Relaxed point defects in Sc3Ga5O12 (Ia-3d)

Each is one defect in a periodic cell, named by the atoms that it adds and removes. Nearby atoms may have rearranged, and its site needn't be the most stable one. Unless it was free, the lattice is the bulk crystal's, which may come from another functional.

N in place of one O atom (Ga20NO47Sc12, charge +1), loosely relaxed in r2SCAN:
80
Lattice="5.9749 5.9749 -5.9749 5.9749 5.9749 5.9749 5.9749 -5.9749 -5.9749" pbc="T T T"
O 11.65 0.674 -10.155
Ga 10.428 -0.09 -9.026
Ga 14.919 2.972 -8.947
O 13.109 2.305 -8.71
O 9.206 1.104 -8.37
Ga 11.972 3.019 -7.469
O 8.255 3.251 -7.148
O 7.882 -0.252 -6.597
O 11.132 1.851 -6.331
O 6.688 -4.139 -6.247
O 12.76 4.132 -6.223
Ga 6.007 -0.017 -5.974
Ga 12.036 0.097 -6.013
Sc 8.952 1.523 -5.972
Ga 8.973 4.49 -5.998
Sc 15.007 4.598 -6.038
Ga 9.092 -1.439 -5.894
O 6.662 1.818 -5.688
O 7.816 5.711 -5.301
O 13.772 6.295 -5.225
O 10.321 -0.277 -5.101
O 8.317 -2.678 -4.796
O 9.653 3.305 -4.782
O 13.908 2.119 -4.653
Sc 5.969 -2.965 -4.497
Ga 5.933 3.004 -4.498
Sc 11.8 3.066 -4.499
N 12.775 1.132 -4.368
O 6.244 -0.733 -4.161
O 11.65 5.29 -4.173
O 15.245 4.639 -3.843
O 8.634 1.18 -3.749
O 9.237 7.133 -3.654
O 4.744 2.249 -3.33
O 7.115 3.714 -3.287
O 13.123 8.283 -3.286
Ga 3.002 -2.993 -3
Sc 4.472 -0.032 -2.954
Ga 7.428 0.034 -3.012
Ga 8.934 2.968 -2.989
Sc 7.448 5.962 -3.028
Ga 10.455 5.962 -2.969
Sc 13.424 5.981 -3.018
Sc 10.352 -0.051 -2.913
Ga 2.964 2.953 -2.898
O 4.804 -2.27 -2.691
O 10.77 2.189 -2.717
O 13.13 3.731 -2.709
O 8.66 -1.133 -2.286
O 9.301 4.738 -2.273
O 2.737 1.18 -2.124
O 6.267 0.738 -1.804
O 5.647 5.264 -1.809
O 11.689 6.689 -1.815
Sc 5.967 3.029 -1.488
Ga 11.952 2.961 -1.527
Sc 12.006 8.931 -1.502
O 8.214 2.69 -1.185
O 3.754 3.347 -1.16
O 9.587 8.75 -1.072
O 7.818 6.257 -0.9
O 4.225 -0.333 -0.71
O 10.11 0.311 -0.695
O 11.271 4.161 -0.328
Ga 8.973 7.392 -0.077
Ga 0.036 0.029 -0.028
Ga 6 0.023 0.006
Sc 3.023 1.52 0.032
Ga 8.939 1.539 0.022
Sc 8.99 4.479 -0.04
O 11.298 10.166 0.212
O 5.265 1.848 0.301
O 6.73 4.222 0.318
O 10.133 6.219 0.662
O 9.697 2.746 1.153
Ga 5.969 3.047 1.501
O 8.704 4.82 2.339
O 4.783 3.654 2.772
Ga 7.513 6.051 2.992
O 6.215 5.365 4.06

N in place of one O atom (Ga20NO47Sc12, charge +3), loosely relaxed in r2SCAN:
80
Lattice="5.9749 5.9749 -5.9749 5.9749 5.9749 5.9749 5.9749 -5.9749 -5.9749" pbc="T T T"
O 11.617 0.727 -10.242
Ga 10.373 -0.01 -9.105
O 13.023 2.209 -8.572
O 9.224 1.175 -8.335
Ga 11.903 3.184 -7.481
O 8.296 3.283 -7.159
Ga 12.209 0.411 -6.498
O 7.969 -0.203 -6.446
O 6.678 -4.084 -6.321
O 11.192 1.928 -6.273
O 12.75 4.179 -6.201
Sc 14.994 4.646 -6.069
Sc 8.97 1.578 -6.018
Ga 8.978 4.512 -5.974
Ga 6.115 0.054 -5.875
Ga 8.987 -1.549 -5.816
O 6.757 1.907 -5.616
O 7.808 5.764 -5.329
O 13.741 6.352 -5.252
O 10.256 -0.373 -4.992
O 8.334 -2.842 -4.692
O 9.657 3.314 -4.749
Sc 6.028 -2.983 -4.506
O 13.675 1.844 -4.544
Ga 5.916 3.1 -4.5
Sc 11.861 3.197 -4.472
O 11.641 5.357 -4.193
O 6.338 -0.678 -4.082
O 15.201 4.694 -3.868
O 8.781 1.222 -3.536
O 9.205 6.939 -3.379
O 4.752 2.378 -3.293
O 7.154 3.866 -3.33
O 13.126 8.261 -3.278
Sc 7.347 6.038 -3.234
Sc 13.438 6.03 -3.054
Sc 4.443 0.004 -2.989
O 11.526 1.699 -3.008
Ga 8.784 3.002 -2.993
Sc 10.453 -0.158 -2.857
Ga 7.485 0.077 -2.913
Ga 14.856 3.01 -2.915
Ga 10.509 5.822 -2.822
Ga 8.885 8.836 -2.792
O 4.754 -2.191 -2.75
O 13.108 3.86 -2.703
O 8.634 -1.19 -2.237
O 2.704 1.208 -2.202
O 10.064 4.117 -2.167
O 5.629 5.321 -1.907
O 6.261 0.832 -1.784
O 11.754 6.646 -1.741
Ga 11.848 3.015 -1.604
Sc 5.84 3.022 -1.477
Sc 12.108 9.01 -1.445
O 3.68 3.364 -1.16
O 8.05 2.897 -1.077
O 8.022 6.019 -0.895
O 9.414 8.734 -0.89
O 4.206 -0.347 -0.774
O 10.089 0.428 -0.778
Ga 11.974 0.097 -0.153
O 11.454 4.18 -0.155
Sc 2.955 1.488 -0.125
Ga 5.967 0.047 -0.014
Ga 8.857 1.608 -0.036
Sc 9.308 4.469 0.055
Ga 8.916 7.358 0.117
O 11.282 10.233 0.184
O 5.131 1.791 0.29
O 6.113 4.181 0.536
O 10.243 6.288 0.756
N 5.772 5.421 1.034
O 9.706 2.733 1.142
Ga 5.748 2.76 1.669
O 8.561 4.928 2.174
Ga 7.327 6.31 2.77
Ga 8.921 3.084 2.922
O 4.719 3.509 2.965
O 6.345 5.305 4.047

N in place of one O atom (Ga20NO47Sc12, atomic moments summing to 0.7 μB), loosely relaxed in r2SCAN:
80
Lattice="5.9749 5.9749 -5.9749 5.9749 5.9749 5.9749 5.9749 -5.9749 -5.9749" pbc="T T T"
O 11.659 0.724 -10.143
Ga 10.459 0.012 -8.961
O 13.123 2.28 -8.687
O 9.224 1.175 -8.284
Ga 11.94 2.997 -7.493
O 8.244 3.276 -7.141
O 7.828 -0.286 -6.671
O 11.145 1.818 -6.358
O 6.701 -4.172 -6.273
O 12.671 4.15 -6.269
Ga 5.994 -0.018 -5.979
Ga 11.975 0.029 -5.992
Sc 8.981 1.495 -5.982
Ga 8.966 4.473 -5.962
Ga 5.982 5.972 -5.974
Ga 9.007 -1.485 -5.947
Sc 14.948 4.469 -5.944
O 6.686 1.808 -5.691
O 7.789 5.678 -5.257
O 10.187 -0.289 -5.193
O 13.765 6.257 -5.25
O 8.269 -2.706 -4.806
O 14.281 2.705 -4.812
O 9.692 3.278 -4.785
Sc 5.978 -2.986 -4.504
Ga 5.979 2.983 -4.484
Sc 11.946 3.02 -4.51
N 12.453 0.906 -4.292
O 6.272 -0.741 -4.177
O 11.668 5.277 -4.164
O 8.645 1.164 -3.717
O 15.243 4.798 -3.706
O 9.256 7.13 -3.695
O 4.806 2.263 -3.283
O 7.154 3.702 -3.278
O 13.113 8.264 -3.278
Sc 4.468 -0.014 -2.986
Ga 7.444 -0.001 -2.995
Ga 2.997 2.988 -2.98
Ga 8.969 2.957 -2.988
Sc 7.474 5.963 -3
Ga 10.464 5.963 -2.977
Sc 13.451 5.969 -2.992
Ga 8.962 8.938 -2.989
Sc 10.37 -0.076 -2.909
O 4.797 -2.253 -2.717
O 10.783 2.174 -2.707
O 13.128 3.708 -2.707
O 8.66 -1.174 -2.27
O 9.279 4.765 -2.273
O 2.732 1.175 -2.227
O 6.257 0.707 -1.81
O 5.689 5.267 -1.817
O 11.678 6.678 -1.81
Sc 5.976 2.991 -1.499
Ga 11.954 2.951 -1.525
Sc 11.962 8.939 -1.493
O 8.25 2.673 -1.183
O 3.73 3.299 -1.174
O 9.698 8.673 -1.187
O 7.823 6.272 -0.776
O 4.172 -0.306 -0.699
O 10.127 0.269 -0.694
O 11.253 4.141 -0.318
Ga 5.978 0.006 0.003
Sc 3.004 1.492 -0.009
Ga 8.958 1.49 0.011
Sc 8.968 4.475 -0.02
Ga 8.99 7.46 -0.018
O 5.26 1.822 0.288
O 6.713 4.16 0.269
O 11.25 10.135 0.282
O 10.143 6.24 0.705
O 9.674 2.71 1.167
Ga 5.978 3.009 1.484
O 8.67 4.812 2.292
O 4.79 3.707 2.694
Ga 8.956 3.001 2.986
Ga 7.468 6.014 2.993
O 6.238 5.277 4.132

N in place of one O atom (Ga20NO47Sc12, charge +2, atomic moments summing to 0.8 μB), loosely relaxed in r2SCAN:
80
Lattice="5.9749 5.9749 -5.9749 5.9749 5.9749 5.9749 5.9749 -5.9749 -5.9749" pbc="T T T"
O 11.642 0.687 -10.154
Ga 10.416 -0.086 -9.043
Ga 14.907 2.982 -8.944
Ga 8.96 -2.988 -8.821
O 13.113 2.29 -8.694
O 9.226 1.115 -8.342
Ga 11.992 3.008 -7.447
O 8.262 3.256 -7.141
O 7.863 -0.246 -6.621
O 6.685 -4.138 -6.252
O 11.192 1.858 -6.247
O 12.785 4.136 -6.199
Ga 11.982 0.038 -6.078
Ga 5.997 -5.937 -5.988
Ga 5.994 -0.009 -5.98
Sc 8.955 1.526 -5.967
Ga 8.972 4.508 -6.006
Sc 15.02 4.627 -6.041
Ga 9.053 -1.434 -5.89
O 6.659 1.823 -5.686
O 7.813 5.719 -5.302
O 13.774 6.314 -5.219
O 10.297 -0.281 -5.124
O 8.287 -2.669 -4.786
O 9.654 3.332 -4.782
O 13.763 1.967 -4.659
Sc 5.969 -2.958 -4.489
Ga 5.92 3.003 -4.493
Sc 11.756 3.233 -4.503
O 6.229 -0.711 -4.165
O 11.634 5.313 -4.188
O 8.654 1.185 -3.751
O 15.229 4.64 -3.84
O 9.229 7.142 -3.656
O 4.718 2.243 -3.336
O 7.116 3.701 -3.289
O 13.135 8.291 -3.276
Sc 7.438 5.958 -3.051
Ga 3.021 -2.99 -2.989
Sc 4.493 -0.018 -2.95
Ga 7.431 0.045 -3.025
Ga 8.936 2.965 -3.004
Ga 10.447 5.983 -2.967
Sc 13.428 6.027 -2.999
Sc 10.345 -0.073 -2.929
O 10.87 2.15 -2.809
O 13.128 3.723 -2.756
O 4.825 -2.282 -2.674
O 8.651 -1.127 -2.289
O 9.33 4.723 -2.284
O 2.727 1.208 -2.102
O 6.281 0.761 -1.811
O 5.632 5.24 -1.843
O 11.681 6.706 -1.82
Sc 5.985 3.022 -1.483
Ga 11.964 2.956 -1.539
Sc 12.012 8.945 -1.486
O 8.243 2.691 -1.199
O 3.756 3.353 -1.132
O 9.559 8.771 -1.058
O 7.799 6.225 -0.921
O 4.238 -0.331 -0.723
O 10.114 0.336 -0.713
O 11.275 4.159 -0.345
Sc 9.007 4.47 -0.071
Ga 8.954 7.378 -0.136
Ga 6.011 0.054 -0.009
Ga 8.946 1.553 0.031
Sc 3.025 1.533 0.059
O 11.277 10.176 0.233
O 5.265 1.848 0.309
O 6.725 4.207 0.308
O 10.11 6.23 0.64
O 9.698 2.762 1.161
Ga 5.97 3.041 1.51
N 6.917 6.873 1.562
O 8.726 4.828 2.371
O 4.776 3.657 2.772
Ga 7.55 5.985 3.133
O 6.197 5.322 4.096

N in place of one O atom (Ga40NO95Sc24, charge -1), relaxed in r2SCAN:
160
Lattice="0 0 -11.9497 0 11.9497 0 11.9497 0 0" pbc="T T T"
Ga 0.004 5.983 -11.949
Ga 2.985 10.453 -11.947
O 5.26 1.81 -11.663
O 6.686 4.167 -11.659
O 0.724 7.791 -11.654
O 11.22 10.131 -11.644
O 7.792 0.291 -11.239
O 4.164 5.687 -11.233
O 10.138 6.268 -11.231
O 1.82 11.656 -11.218
O 9.679 2.7 -10.787
O 2.274 3.28 -10.78
O 8.245 8.668 -10.776
O 3.708 9.249 -10.773
Sc 0.004 2.985 -10.461
Ga 5.97 2.989 -10.461
Ga -0.001 8.958 -10.452
Sc 5.977 8.962 -10.458
O 11.661 0.714 -10.132
O 0.297 5.264 -10.137
O 6.265 6.694 -10.138
O 5.685 11.229 -10.14
O 3.28 1.179 -9.681
O 8.666 4.801 -9.69
O 2.698 7.148 -9.68
O 9.255 10.771 -9.674
O 7.141 2.271 -9.261
O 4.799 3.713 -9.261
O 10.775 8.236 -9.252
O 1.172 9.675 -9.248
Ga 2.987 2.989 -8.967
Ga 8.957 2.987 -8.973
Ga 1.495 5.977 -8.958
Sc 4.481 5.975 -8.962
Ga 7.467 5.973 -8.966
Sc 10.458 5.972 -8.965
Ga 2.988 8.96 -8.963
Ga 8.963 8.957 -8.968
Ga 4.478 11.948 -8.969
Sc 7.466 11.947 -8.97
Sc 1.49 0.001 -8.95
Ga 10.459 11.946 -8.95
O 1.171 2.284 -8.68
O 10.769 3.719 -8.695
O 4.802 8.24 -8.675
O 7.146 9.67 -8.677
O 9.228 1.168 -8.277
O 3.286 10.766 -8.254
O 2.701 4.802 -8.248
O 8.672 7.142 -8.249
O 5.677 0.721 -7.797
O 6.264 5.258 -7.792
O 0.29 6.684 -7.783
O 11.66 11.233 -7.771
Sc 5.973 2.985 -7.474
Ga 11.938 3.003 -7.479
Sc 0.003 8.966 -7.462
Ga 5.973 8.96 -7.47
O 3.711 2.694 -7.161
O 8.238 3.285 -7.165
O 2.279 8.661 -7.155
O 9.672 9.24 -7.153
O 1.828 0.291 -6.734
O 10.136 5.678 -6.695
O 4.168 6.267 -6.695
O 7.763 11.647 -6.722
O 11.151 1.82 -6.348
O 0.725 4.153 -6.27
O 6.692 7.783 -6.271
O 5.257 10.131 -6.267
Ga 5.967 -0.001 -5.982
Ga 2.985 1.491 -5.982
Sc 8.975 1.481 -5.986
Sc 2.984 4.477 -5.97
Ga 8.963 4.472 -5.977
Ga 0 5.96 -5.965
Ga 5.977 5.973 -5.977
Ga 2.991 7.465 -5.974
Sc 8.967 7.463 -5.974
Ga 8.935 10.446 -5.992
Sc 2.976 10.456 -5.967
Ga 0.01 0.024 -5.928
O 6.679 1.813 -5.697
O 5.261 4.162 -5.688
O 11.231 7.783 -5.685
O 0.734 10.112 -5.706
O 4.158 0.286 -5.26
O 7.791 5.682 -5.26
O 1.817 6.262 -5.257
O 10.087 11.655 -5.295
O 2.326 2.725 -4.814
O 9.667 3.273 -4.798
O 3.708 8.665 -4.799
O 8.234 9.242 -4.806
Sc 11.933 2.891 -4.475
Ga 5.974 2.984 -4.485
Ga 0.006 8.963 -4.483
Sc 5.974 8.963 -4.481
N 0.251 0.779 -4.17
O 11.662 5.281 -4.151
O 5.687 6.693 -4.163
O 6.269 11.23 -4.17
O 8.657 1.187 -3.71
O 3.283 4.805 -3.697
O 9.249 7.154 -3.708
O 2.706 10.774 -3.695
O 4.81 2.268 -3.275
O 7.139 3.718 -3.28
O 1.181 8.244 -3.279
O 10.783 9.674 -3.282
Ga 1.467 0.038 -3.03
Sc 10.508 0.06 -3.031
Ga 2.99 2.978 -2.988
Ga 8.945 2.998 -2.989
Sc 1.491 5.966 -2.992
Ga 4.482 5.979 -2.987
Sc 7.47 5.986 -2.986
Ga 10.456 5.983 -2.984
Ga 2.988 8.966 -2.986
Ga 8.97 8.975 -2.991
Sc 4.474 11.943 -2.983
Ga 7.476 11.944 -2.99
O 1.189 3.702 -2.69
O 7.153 8.244 -2.696
O 4.808 9.675 -2.698
O 10.726 2.316 -2.639
O 2.726 1.162 -2.252
O 9.238 4.818 -2.265
O 3.283 7.152 -2.268
O 8.654 10.762 -2.258
O 6.268 0.713 -1.813
O 5.685 5.266 -1.811
O 11.66 6.694 -1.807
O 0.345 11.192 -1.775
Ga 0.008 2.997 -1.491
Sc 5.971 2.986 -1.497
Sc 0.009 8.988 -1.497
Ga 5.98 8.962 -1.493
O 8.226 2.702 -1.169
O 3.717 3.283 -1.175
O 9.686 8.671 -1.176
O 2.289 9.235 -1.164
O 10.147 0.285 -0.707
O 1.817 5.686 -0.715
O 7.786 6.273 -0.713
O 4.169 11.647 -0.708
O 0.722 1.813 -0.289
O 11.238 4.171 -0.283
O 5.26 7.789 -0.29
O 6.693 10.132 -0.286
Sc 2.99 1.489 -0.01
Ga 8.969 1.492 -0.013
Ga 2.992 4.482 -0.003
Sc 8.96 4.484 -0.004
Ga 5.975 5.977 0
Sc 2.987 7.469 -0.004
Ga 8.967 7.472 -0.002
Sc 8.974 10.459 -0.015
Ga 0.009 11.939 -0.002
Ga 5.981 11.946 -0.004

Mn in place of one Sc atom (Ga20MnO48Sc11, charge +4, atomic moments summing to 3.8 μB), loosely relaxed in r2SCAN:
80
Lattice="5.9749 5.9749 -5.9749 5.9749 5.9749 5.9749 5.9749 -5.9749 -5.9749" pbc="T T T"
O 11.945 0.782 -9.908
Ga 10.51 0.045 -8.978
O 13.111 2.779 -8.668
O 9.281 1.174 -8.246
Ga 11.827 3.112 -7.404
O 8.25 3.281 -7.116
O 7.772 -0.304 -6.712
O 11.252 1.774 -6.341
O 6.717 -4.194 -6.228
O 12.594 4.189 -6.165
Ga 8.984 -1.485 -6.009
Sc 8.993 1.465 -6.007
Ga 5.987 5.968 -5.967
Ga 8.981 4.438 -5.889
Sc 14.924 4.478 -5.946
Ga 11.903 5.988 -5.908
O 6.706 1.823 -5.695
O 10.18 -0.284 -5.331
O 13.735 6.279 -5.222
O 7.71 5.488 -5.029
O 8.358 -2.738 -4.835
O 14.251 2.679 -4.848
O 9.734 3.195 -4.79
Sc 5.991 -2.908 -4.516
Ga 5.964 3.002 -4.512
Sc 11.979 2.957 -4.471
O 6.253 -0.727 -4.197
O 12.265 0.713 -4.203
O 11.604 5.294 -4.098
O 8.671 1.115 -3.698
O 15.283 4.835 -3.727
O 8.922 7.018 -3.505
O 4.844 2.249 -3.299
O 7.186 3.702 -3.29
O 13.127 8.278 -3.263
Mn 7.522 5.663 -3.075
Sc 4.449 0.012 -3.029
Ga 7.418 -0.001 -2.975
Sc 10.492 0.015 -3.022
Ga 9.022 2.883 -2.98
Ga 10.391 6.011 -2.955
Sc 13.433 5.959 -2.999
O 4.707 -2.157 -2.654
O 10.814 2.216 -2.679
O 13.154 3.687 -2.725
O 9.131 4.771 -2.365
O 2.717 1.19 -2.296
O 8.596 -1.177 -2.2
O 5.839 5.161 -1.965
O 6.201 0.69 -1.785
O 11.616 6.734 -1.815
Sc 5.97 2.888 -1.473
Ga 11.998 2.957 -1.5
Sc 11.946 8.991 -1.496
O 8.26 2.666 -1.177
O 3.757 3.308 -1.233
O 9.706 8.697 -1.212
O 7.76 6.291 -0.925
O 10.146 0.27 -0.691
O 4.063 -0.242 -0.617
O 11.207 4.159 -0.353
Sc 3.012 1.562 -0.129
Ga 8.952 7.464 -0.1
Ga 8.962 1.471 0.017
Sc 8.952 4.438 0.03
Ga 6.017 5.982 -0.045
Ga 11.936 5.984 -0.032
O 6.697 4.169 0.235
O 11.22 10.17 0.305
O 5.201 1.827 0.357
O 10.089 6.246 0.672
O 9.761 2.643 1.199
Ga 5.999 3.034 1.492
O 8.631 4.785 2.189
O 4.805 3.75 2.688
Ga 9.002 8.982 2.926
Ga 3.043 3.001 2.966
Ga 8.949 2.992 2.991
Ga 7.482 5.981 2.969
O 6.31 5.274 4.181

Mn in place of one Sc atom (Ga20MnO48Sc11, charge +2, atomic moments summing to 2 μB), loosely relaxed in r2SCAN:
80
Lattice="5.9749 5.9749 -5.9749 5.9749 5.9749 5.9749 5.9749 -5.9749 -5.9749" pbc="T T T"
O 11.892 0.522 -10.065
Ga 8.967 -2.95 -8.966
Ga 10.542 -0.032 -8.901
O 13.023 2.56 -8.718
O 9.337 1.165 -8.229
Ga 11.869 3.043 -7.418
O 8.25 3.25 -7.163
O 7.765 -0.287 -6.731
O 11.265 1.787 -6.264
O 6.677 -4.178 -6.229
O 12.622 4.179 -6.208
Ga 8.962 -1.469 -5.996
Sc 8.977 1.465 -5.996
Ga 9.051 4.412 -6.019
Sc 14.913 4.498 -5.974
Ga 11.923 5.987 -5.946
O 6.694 1.807 -5.713
O 10.155 -0.284 -5.291
O 13.743 6.282 -5.257
O 7.787 5.524 -5.239
O 8.28 -2.702 -4.844
O 14.233 2.739 -4.783
O 9.726 3.231 -4.813
Sc 5.99 -2.884 -4.492
Ga 5.892 2.94 -4.541
Sc 11.959 2.96 -4.457
O 6.293 -0.748 -4.189
O 12.211 0.72 -4.135
O 11.603 5.311 -4.128
O 8.645 1.165 -3.72
O 15.265 4.839 -3.689
O 8.946 7.073 -3.657
O 7.132 3.716 -3.409
Mn 7.497 5.594 -3.376
O 4.808 2.278 -3.252
O 13.131 8.204 -3.27
Ga 8.908 -2.965 -2.985
Sc 4.473 0.041 -2.983
Ga 7.451 -0.01 -2.975
Sc 10.451 0.004 -2.992
Ga 8.98 2.931 -3.006
Ga 10.356 6.044 -3.008
Sc 13.434 5.966 -3.002
Ga 14.935 8.926 -2.991
O 4.744 -2.19 -2.655
O 10.765 2.262 -2.672
O 13.114 3.713 -2.693
O 9.05 4.836 -2.476
O 8.688 -1.141 -2.256
O 2.679 1.199 -2.266
O 5.892 5.236 -1.851
O 6.251 0.725 -1.8
O 11.56 6.721 -1.817
Sc 5.978 2.976 -1.465
Ga 11.949 2.986 -1.482
Sc 11.92 8.943 -1.511
O 8.245 2.73 -1.192
O 3.737 3.313 -1.195
O 9.62 8.674 -1.182
O 4.127 -0.256 -0.713
O 10.134 0.31 -0.695
O 7.861 6.203 -0.472
O 11.163 4.193 -0.344
Sc 2.974 1.539 -0.058
Ga 11.915 -0.02 -0.041
Ga 8.947 1.512 0
Ga 6.02 5.96 0.002
Ga 11.938 5.98 -0.026
Sc 8.914 4.5 0.081
Ga 9.001 7.492 0.053
O 5.181 1.798 0.331
O 6.664 4.109 0.31
O 11.183 10.12 0.253
O 10.193 6.313 0.793
O 9.746 2.637 1.212
Ga 5.956 2.954 1.519
O 8.653 4.78 2.254
O 4.77 3.648 2.715
Ga 7.468 5.979 2.979
O 6.27 5.246 4.158

Mn in place of one Sc atom (Ga20MnO48Sc11, atomic moments summing to 3.9 μB), loosely relaxed in r2SCAN:
80
Lattice="5.9749 5.9749 -5.9749 5.9749 5.9749 5.9749 5.9749 -5.9749 -5.9749" pbc="T T T"
O 11.852 0.628 -10.06
Ga 8.968 -2.977 -8.959
Ga 8.975 2.971 -8.968
Ga 14.91 2.988 -8.954
Ga 10.52 -0.015 -8.948
O 13.09 2.444 -8.693
O 9.304 1.155 -8.242
Ga 11.927 3.04 -7.451
O 8.248 3.248 -7.171
O 7.779 -0.3 -6.716
O 11.248 1.823 -6.27
O 6.638 -4.131 -6.233
O 12.672 4.184 -6.236
Ga 8.979 -1.494 -6.007
Sc 8.972 1.486 -5.983
Ga 9.001 4.459 -6.033
Sc 14.943 4.492 -5.973
Ga 6.001 5.959 -5.987
Ga 11.95 5.983 -5.966
O 6.693 1.793 -5.712
O 7.819 5.678 -5.407
O 10.154 -0.288 -5.298
O 13.759 6.283 -5.246
O 8.286 -2.709 -4.839
O 14.22 2.724 -4.781
O 9.679 3.277 -4.815
Ga 5.947 2.938 -4.503
Sc 11.948 2.991 -4.473
Sc 6.013 -2.949 -4.449
O 6.295 -0.743 -4.175
O 12.215 0.73 -4.145
O 11.624 5.261 -4.144
O 8.692 1.157 -3.725
O 15.266 4.818 -3.708
O 9.094 7.098 -3.691
O 4.778 2.235 -3.29
O 7.128 3.584 -3.291
O 13.136 8.224 -3.289
Mn 7.47 5.878 -3.071
Sc 4.482 0.003 -2.985
Ga 7.482 -0.004 -2.992
Sc 10.459 -0.004 -2.994
Ga 8.941 2.977 -3.006
Ga 10.395 5.991 -3.001
Sc 13.445 5.976 -2.99
O 4.767 -2.216 -2.67
O 10.757 2.309 -2.697
O 13.129 3.715 -2.684
O 8.705 -1.15 -2.262
O 9.075 4.872 -2.345
O 2.669 1.178 -2.249
O 5.831 5.265 -1.855
O 6.3 0.742 -1.811
O 11.61 6.702 -1.833
Sc 5.997 2.974 -1.511
Ga 11.93 3.013 -1.484
Sc 11.941 8.954 -1.503
O 3.764 3.316 -1.215
O 9.664 8.671 -1.167
O 8.294 2.726 -1.148
O 4.196 -0.303 -0.757
O 10.156 0.29 -0.673
O 7.822 6.249 -0.565
O 11.151 4.215 -0.35
Sc 2.964 1.473 -0.014
Ga 8.983 1.505 0.025
Sc 8.928 4.517 0.03
Ga 6.002 5.985 -0.003
Ga 11.939 5.974 -0.017
Ga 8.985 7.487 0.047
O 5.2 1.777 0.325
O 6.657 4.128 0.281
O 11.24 10.122 0.283
O 10.169 6.294 0.767
O 9.766 2.638 1.225
Ga 5.962 2.958 1.492
O 8.644 4.788 2.24
O 4.784 3.66 2.697
Ga 7.46 5.973 2.979
O 6.242 5.245 4.136

Mn in place of one Sc atom (Ga20MnO48Sc11, charge -2, atomic moments summing to 4 μB), loosely relaxed in r2SCAN:
80
Lattice="5.9749 5.9749 -5.9749 5.9749 5.9749 5.9749 5.9749 -5.9749 -5.9749" pbc="T T T"
O 11.574 0.795 -10.188
Ga 8.963 -2.984 -8.962
Ga 10.482 0.007 -8.966
O 13.141 2.303 -8.686
O 9.269 1.18 -8.25
Ga 11.963 2.983 -7.483
O 8.25 3.287 -7.153
O 7.787 -0.296 -6.699
O 6.714 -4.159 -6.29
O 11.243 1.808 -6.288
O 12.659 4.161 -6.278
Ga 5.971 -5.965 -5.968
Ga 8.962 -1.493 -5.986
Sc 8.972 1.498 -5.981
Ga 8.952 4.492 -5.975
Sc 14.944 4.479 -5.976
Ga 11.951 5.968 -5.98
O 6.68 1.809 -5.684
O 10.138 -0.301 -5.269
O 7.778 5.698 -5.29
O 13.769 6.261 -5.262
O 8.226 -2.674 -4.806
O 14.232 2.697 -4.803
O 9.675 3.292 -4.805
Sc 5.984 -3.006 -4.479
Ga 5.973 2.979 -4.479
Sc 11.944 2.992 -4.489
O 6.273 -0.709 -4.165
O 12.237 0.712 -4.159
O 11.643 5.262 -4.171
O 9.354 7.207 -3.791
O 8.679 1.167 -3.703
O 15.244 4.799 -3.69
O 4.793 2.266 -3.28
O 7.157 3.634 -3.27
O 13.12 8.243 -3.285
Sc 4.485 0.003 -2.991
Ga 7.479 -0.008 -2.992
Sc 10.46 -0.002 -2.988
Ga 8.967 2.993 -2.983
Mn 7.459 5.952 -2.977
Ga 10.427 5.975 -2.997
Sc 13.44 5.972 -2.985
O 4.801 -2.274 -2.701
O 10.776 2.276 -2.688
O 13.126 3.706 -2.692
O 8.67 -1.184 -2.269
O 2.696 1.174 -2.286
O 9.303 4.772 -2.224
O 6.269 0.697 -1.824
O 5.644 5.21 -1.796
O 11.643 6.671 -1.814
Sc 5.991 2.997 -1.503
Ga 11.949 2.996 -1.496
Sc 11.947 8.962 -1.495
O 8.234 2.68 -1.171
O 3.686 3.259 -1.168
O 9.687 8.646 -1.182
O 4.162 -0.291 -0.722
O 10.141 0.311 -0.732
O 7.788 6.248 -0.652
O 11.253 4.151 -0.27
Sc 2.982 1.494 0.016
Ga 8.967 1.493 0.007
Sc 8.952 4.485 -0.011
Ga 5.975 5.966 -0.007
Ga 11.95 5.972 -0.005
Ga 8.966 7.461 0.005
O 5.301 1.816 0.251
O 6.699 4.156 0.302
O 11.23 10.144 0.316
O 10.148 6.267 0.726
O 9.643 2.725 1.166
Ga 5.968 2.974 1.488
O 8.67 4.804 2.283
O 4.803 3.719 2.674
Ga 2.997 2.976 2.976
Ga 8.961 2.988 2.987
Ga 7.464 5.975 2.989
O 6.275 5.256 4.169
